Relaxed crystal structures

Rb2MnF6 (Fm-3m), relaxed in PBE:
{"group": "Fm-3m", "cell": {"a": 8.721}, "sites": [["Rb", "8c", 0.25, 0.25, 0.25], ["Mn", "4a", 0, 0, 0], ["F", "24e", 0.21, 0, 0]]}

RbMnF3 (Pm-3m), relaxed in PBE:
{"group": "Pm-3m", "cell": {"a": 4.289}, "sites": [["Rb", "1a", 0, 0, 0], ["Mn", "1b", 0.5, 0.5, 0.5], ["F", "3c", 0, 0.5, 0.5]]}

RbEuF3 (Pnma), relaxed in PBE:
{"group": "Pnma", "cell": {"a": 6.744, "b": 9.441, "c": 6.65}, "sites": [["Rb", "4c", 0.0353, 0.25, 0.9922], ["Eu", "4b", 0, 0, 0.5], ["F", "4c", 0.4669, 0.25, 0.0828], ["F", "8d", 0.2899, 0.0442, 0.709]]}

Rb2NaGdF6 (Fm-3m), relaxed in PBE:
{"group": "Fm-3m", "cell": {"a": 9.086}, "sites": [["Rb", "8c", 0.25, 0.25, 0.25], ["Gd", "4a", 0, 0, 0], ["Na", "4b", 0.5, 0.5, 0.5], ["F", "24e", 0.2444, 0, 0]]}

RbGd2F7 (Cmmm), relaxed in PBE:
{"group": "Cmmm", "cell": {"a": 7.206, "b": 11.667, "c": 4.477}, "sites": [["Rb", "2c", 0.5, 0, 0.5], ["Gd", "4i", 0, 0.193, 0], ["F", "2a", 0, 0, 0], ["F", "4j", 0, 0.2067, 0.5], ["F", "8p", 0.3111, 0.1458, 0]]}

RbEuGdF6 (P-6), relaxed in PBE:
{"group": "P-6", "cell": {"a": 6.617, "c": 3.668}, "sites": [["Gd", "1a", 0, 0, 0], ["Eu", "1d", "1/3", "2/3", 0.5], ["Rb", "1f", "2/3", "1/3", 0.5], ["F", "3k", 0.0072, 0.2371, 0.5], ["F", "3j", 0.3494, 0.4029, 0]]}

RbEu2F5 (I4/mcm), relaxed in PBE:
{"group": "I4/mcm", "cell": {"a": 7.006, "c": 12.62}, "sites": [["Rb", "4a", 0, 0, 0.25], ["Eu", "8h", 0.1608, 0.6608, 0], ["F", "4c", 0, 0, 0], ["F", "16l", 0.1455, 0.6455, 0.3868]]}

RbGd2F7 (C2/m), relaxed in PBE:
{"group": "C2/m", "cell": {"a": 13.893, "b": 3.65, "c": 6.185, "beta": 109.8}, "sites": [["Rb", "2c", 0, 0, 0.5], ["Gd", "4i", 0.1762, 0, 0.1976], ["F", "2a", 0, 0, 0], ["F", "4i", 0.5996, 0, 0.3034], ["F", "4i", 0.6738, 0, 0.9366], ["F", "4i", 0.7896, 0, 0.39]]}

RbGd2F7 (C2/m), relaxed in PBE:
{"group": "C2/m", "cell": {"a": 14.367, "b": 8.878, "c": 6.789, "beta": 121.44}, "sites": [["Rb", "4i", 0.2418, 0, 0.9914], ["Gd", "8j", 0.0961, 0.2488, 0.383], ["F", "4g", 0, 0.2012, 0], ["F", "8j", 0.2296, 0.2295, 0.2932], ["F", "8j", 0.9178, 0.2662, 0.2912], ["F", "4i", 0.0971, 0.5, 0.3469], ["F", "4i", 0.1091, 0, 0.4616]]}

RbGdMnF6 (P-3), relaxed in PBE:
{"group": "P-3", "cell": {"a": 6.068, "c": 8.524}, "sites": [["Gd", "2d", "1/3", "2/3", 0.1091], ["Rb", "2d", "1/3", "2/3", 0.6012], ["Mn", "2c", 0, 0, 0.2088], ["F", "6g", 0.1133, 0.3537, 0.3082], ["F", "6g", 0.3751, 0.2996, 0.0929]]}

RbEuGdF6 (P-3), relaxed in PBE:
{"group": "P-3", "cell": {"a": 6.387, "c": 8.764}, "sites": [["Eu", "2d", "1/3", "2/3", 0.1091], ["Rb", "2d", "1/3", "2/3", 0.5966], ["Gd", "2c", 0, 0, 0.2182], ["F", "6g", 0.1055, 0.35, 0.3318], ["F", "6g", 0.3568, 0.2876, 0.0993]]}

RbGd2F7 (R-3m), relaxed in PBE:
{"group": "R-3m", "cell": {"a": 4.096, "c": 35.745}, "sites": [["Rb", "3b", 0, 0, 0.5], ["Gd", "6c", 0, 0, 0.0627], ["F", "3a", 0, 0, 0], ["F", "6c", 0, 0, 0.1241], ["F", "6c", 0, 0, 0.4093], ["F", "6c", 0, 0, 0.2822]]}

RbGdF4 (P-6), relaxed in PBE:
{"group": "P-6", "cell": {"a": 6.715, "c": 7.261}, "sites": [["Gd", "2g", 0, 0, 0.2469], ["Gd", "1c", "1/3", "2/3", 0], ["Rb", "1d", "1/3", "2/3", 0.5], ["Rb", "1e", "2/3", "1/3", 0], ["Rb", "1f", "2/3", "1/3", 0.5], ["F", "3j", -0.007, 0.228, 0], ["F", "3k", -0.024, 0.2077, 0.5], ["F", "6l", 0.3415, 0.4038, 0.2122]]}
